Relaxed crystal structures

Al7Si2N9 (Pnma), relaxed in r2SCAN:
{"group": "Pnma", "cell": {"a": 4.963, "b": 28.831, "c": 5.391}, "sites": [["Si", "8d", 0.0489, 0.0365, 0.9062], ["Al", "8d", 0.0476, 0.0875, 0.4236], ["Al", "8d", 0.0557, 0.1417, 0.9156], ["Al", "8d", 0.0569, 0.1963, 0.416], ["Al", "4c", 0.0569, 0.25, 0.916], ["N", "8d", 0.3906, 0.0437, 0.875], ["N", "8d", 0.4337, 0.0859, 0.4126], ["N", "8d", 0.4387, 0.143, 0.9184], ["N", "8d", 0.4392, 0.1958, 0.4171], ["N", "4c", 0.4392, 0.25, 0.9171]]}

Pb2Si5N8 (Pmn21), relaxed in r2SCAN:
{"group": "Pmn2_1", "cell": {"a": 5.778, "b": 6.848, "c": 9.365}, "sites": [["Pb", "2a", 0, 0.9145, 0.012], ["Pb", "2a", 0, 0.93, 0.3529], ["Si", "4b", 0.2508, 0.6555, 0.6824], ["Si", "2a", 0, 0.0527, 0.6797], ["Si", "2a", 0, 0.4245, 0.4612], ["Si", "2a", 0, 0.4058, 0.9047], ["N", "2a", 0, 0.1906, 0.5253], ["N", "4b", 0.2439, 0.9056, 0.6757], ["N", "4b", 0.2473, 0.4471, 0.0114], ["N", "2a", 0, 0.572, 0.7658], ["N", "2a", 0, 0.1725, 0.8417], ["N", "2a", 0, 0.4173, 0.2739]]}

Si15N19 (C2/m), relaxed in r2SCAN:
{"group": "C2/m", "cell": {"a": 66.985, "b": 2.902, "c": 7.611, "beta": 90.47}, "sites": [["Si", "4i", 0.0029, 0, 0.8481], ["Si", "4i", 0.5309, 0, 0.3473], ["Si", "4i", 0.5361, 0, 0.6509], ["Si", "4i", 0.0705, 0, 0.3015], ["Si", "4i", 0.5934, 0, 0.0154], ["Si", "4i", 0.076, 0, 0.6982], ["Si", "4i", 0.6344, 0, 0.1739], ["Si", "4i", 0.1115, 0, 0.4621], ["Si", "4i", 0.629, 0, 0.7811], ["Si", "4i", 0.1689, 0, 0.8122], ["Si", "4i", 0.6916, 0, 0.5233], ["Si", "4i", 0.1743, 0, 0.2039], ["Si", "4i", 0.7327, 0, 0.6804], ["Si", "4i", 0.21, 0, 0.9695], ["Si", "4i", 0.7273, 0, 0.2891], ["N", "4i", 0.5157, 0, 0.7905], ["N", "4i", 0.0198, 0, 0.2661], ["N", "4i", 0.0501, 0, 0.6866], ["N", "4i", 0.5563, 0, 0.2941], ["N", "4i", 0.086, 0, 0.121], ["N", "4i", 0.5831, 0, 0.8062], ["N", "4i", 0.0857, 0, 0.4877], ["N", "4i", 0.1486, 0, 0.1793], ["N", "4i", 0.6189, 0, 0.356], ["N", "4i", 0.1222, 0, 0.6706], ["N", "4i", 0.619, 0, 0.9902], ["N", "4i", 0.6547, 0, 0.8072], ["N", "4i", 0.1842, 0, 0.6292], ["N", "4i", 0.6811, 0, 0.3142], ["N", "4i", 0.1844, 0, 0.9953], ["N", "4i", 0.2469, 0, 0.6852], ["N", "4i", 0.7175, 0, 0.8636], ["N", "4i", 0.2206, 0, 0.1785], ["N", "4i", 0.7172, 0, 0.4976]]}

Si17N21 (C2/m), relaxed in r2SCAN:
{"group": "C2/m", "cell": {"a": 76.383, "b": 2.901, "c": 7.582, "beta": 90.41}, "sites": [["Si", "4i", 0.5028, 0, 0.6565], ["Si", "4i", 0.033, 0, 0.849], ["Si", "4i", 0.0276, 0, 0.1583], ["Si", "4i", 0.5575, 0, 0.3483], ["Si", "4i", 0.5621, 0, 0.6537], ["Si", "4i", 0.0923, 0, 0.3028], ["Si", "4i", 0.6125, 0, 0.0172], ["Si", "4i", 0.0972, 0, 0.7], ["Si", "4i", 0.6485, 0, 0.1752], ["Si", "4i", 0.1282, 0, 0.4629], ["Si", "4i", 0.6437, 0, 0.7817], ["Si", "4i", 0.1787, 0, 0.8126], ["Si", "4i", 0.6988, 0, 0.5242], ["Si", "4i", 0.1835, 0, 0.205], ["Si", "4i", 0.7349, 0, 0.6809], ["Si", "4i", 0.2148, 0, 0.9695], ["Si", "4i", 0.7301, 0, 0.2887], ["N", "4i", 0.0141, 0, 0.7148], ["N", "4i", 0.5166, 0, 0.2215], ["N", "4i", 0.5445, 0, 0.7981], ["N", "4i", 0.0478, 0, 0.2659], ["N", "4i", 0.0744, 0, 0.6881], ["N", "4i", 0.5798, 0, 0.2955], ["N", "4i", 0.106, 0, 0.1227], ["N", "4i", 0.6034, 0, 0.8079], ["N", "4i", 0.1057, 0, 0.489], ["N", "4i", 0.1609, 0, 0.1808], ["N", "4i", 0.6348, 0, 0.3568], ["N", "4i", 0.1377, 0, 0.6713], ["N", "4i", 0.635, 0, 0.9913], ["N", "4i", 0.6663, 0, 0.8073], ["N", "4i", 0.1922, 0, 0.63], ["N", "4i", 0.6895, 0, 0.3151], ["N", "4i", 0.1923, 0, 0.9958], ["N", "4i", 0.2473, 0, 0.686], ["N", "4i", 0.7214, 0, 0.8636], ["N", "4i", 0.2241, 0, 0.1784], ["N", "4i", 0.7213, 0, 0.4978]]}

SiN (Pbca), relaxed in HSE06:
{"group": "Pbca", "cell": {"a": 7.326, "b": 5.309, "c": 4.851}, "sites": [["Si", "8c", 0.1506, 0.9207, 0.0298], ["N", "8c", 0.1956, 0.8698, 0.3774]]}

Si17N21 (C2/m), relaxed in r2SCAN:
{"group": "C2/m", "cell": {"a": 77.163, "b": 2.903, "c": 7.606, "beta": 91.55}, "sites": [["Si", "4i", 0.0024, 0, 0.848], ["Si", "4i", 0.527, 0, 0.352], ["Si", "4i", 0.5314, 0, 0.6577], ["Si", "4i", 0.0613, 0, 0.3111], ["Si", "4i", 0.5819, 0, 0.0322], ["Si", "4i", 0.066, 0, 0.714], ["Si", "4i", 0.6168, 0, 0.2069], ["Si", "4i", 0.0963, 0, 0.4825], ["Si", "4i", 0.612, 0, 0.7977], ["Si", "4i", 0.1502, 0, 0.1456], ["Si", "4i", 0.146, 0, 0.8491], ["Si", "4i", 0.6794, 0, 0.7888], ["Si", "4i", 0.1999, 0, 0.5122], ["Si", "4i", 0.6843, 0, 0.1964], ["Si", "4i", 0.235, 0, 0.6806], ["Si", "4i", 0.7146, 0, 0.9621], ["Si", "4i", 0.2303, 0, 0.2822], ["N", "4i", 0.5135, 0, 0.7921], ["N", "4i", 0.0173, 0, 0.2698], ["N", "4i", 0.0435, 0, 0.698], ["N", "4i", 0.5489, 0, 0.2989], ["N", "4i", 0.0754, 0, 0.1372], ["N", "4i", 0.5723, 0, 0.8232], ["N", "4i", 0.074, 0, 0.5031], ["N", "4i", 0.1293, 0, 0.2251], ["N", "4i", 0.6027, 0, 0.3783], ["N", "4i", 0.1052, 0, 0.6932], ["N", "4i", 0.6044, 0, 0.0117], ["N", "4i", 0.6346, 0, 0.7915], ["N", "4i", 0.6617, 0, 0.2022], ["N", "4i", 0.167, 0, 0.7713], ["N", "4i", 0.6934, 0, 0.6162], ["N", "4i", 0.191, 0, 0.3011], ["N", "4i", 0.692, 0, 0.9831], ["N", "4i", 0.7473, 0, 0.691], ["N", "4i", 0.2211, 0, 0.8569], ["N", "4i", 0.7242, 0, 0.1712], ["N", "4i", 0.222, 0, 0.4914]]}

Si17N21 (C2/m), relaxed in r2SCAN:
{"group": "C2/m", "cell": {"a": 76.591, "b": 2.906, "c": 7.482, "beta": 90.25}, "sites": [["Si", "4i", 0.5022, 0, 0.6599], ["Si", "4i", 0.033, 0, 0.8414], ["Si", "4i", 0.0287, 0, 0.1614], ["Si", "4i", 0.5596, 0, 0.341], ["Si", "4i", 0.5639, 0, 0.6675], ["Si", "4i", 0.0913, 0, 0.1875], ["Si", "4i", 0.6131, 0, 0.4657], ["Si", "4i", 0.097, 0, 0.7754], ["Si", "4i", 0.6482, 0, 0.3088], ["Si", "4i", 0.1268, 0, 0.0257], ["Si", "4i", 0.6435, 0, 0.711], ["Si", "4i", 0.1784, 0, 0.6819], ["Si", "4i", 0.6991, 0, 0.9687], ["Si", "4i", 0.1832, 0, 0.2843], ["Si", "4i", 0.7349, 0, 0.8153], ["Si", "4i", 0.2143, 0, 0.5276], ["Si", "4i", 0.7302, 0, 0.2114], ["N", "4i", 0.0132, 0, 0.7229], ["N", "4i", 0.5176, 0, 0.2224], ["N", "4i", 0.5439, 0, 0.7781], ["N", "4i", 0.0483, 0, 0.2823], ["N", "4i", 0.0746, 0, 0.7368], ["N", "4i", 0.5789, 0, 0.2108], ["N", "4i", 0.1062, 0, 0.3621], ["N", "4i", 0.6045, 0, 0.6781], ["N", "4i", 0.1039, 0, -0.0038], ["N", "4i", 0.1606, 0, 0.3001], ["N", "4i", 0.6334, 0, 0.1324], ["N", "4i", 0.1372, 0, 0.8203], ["N", "4i", 0.6353, 0, 0.4959], ["N", "4i", 0.666, 0, 0.6888], ["N", "4i", 0.1925, 0, 0.8627], ["N", "4i", 0.6894, 0, 0.1769], ["N", "4i", 0.1918, 0, 0.4974], ["N", "4i", 0.2473, 0, 0.8097], ["N", "4i", 0.7209, 0, 0.6339], ["N", "4i", 0.224, 0, 0.32], ["N", "4i", 0.7214, 0, -0.001]]}
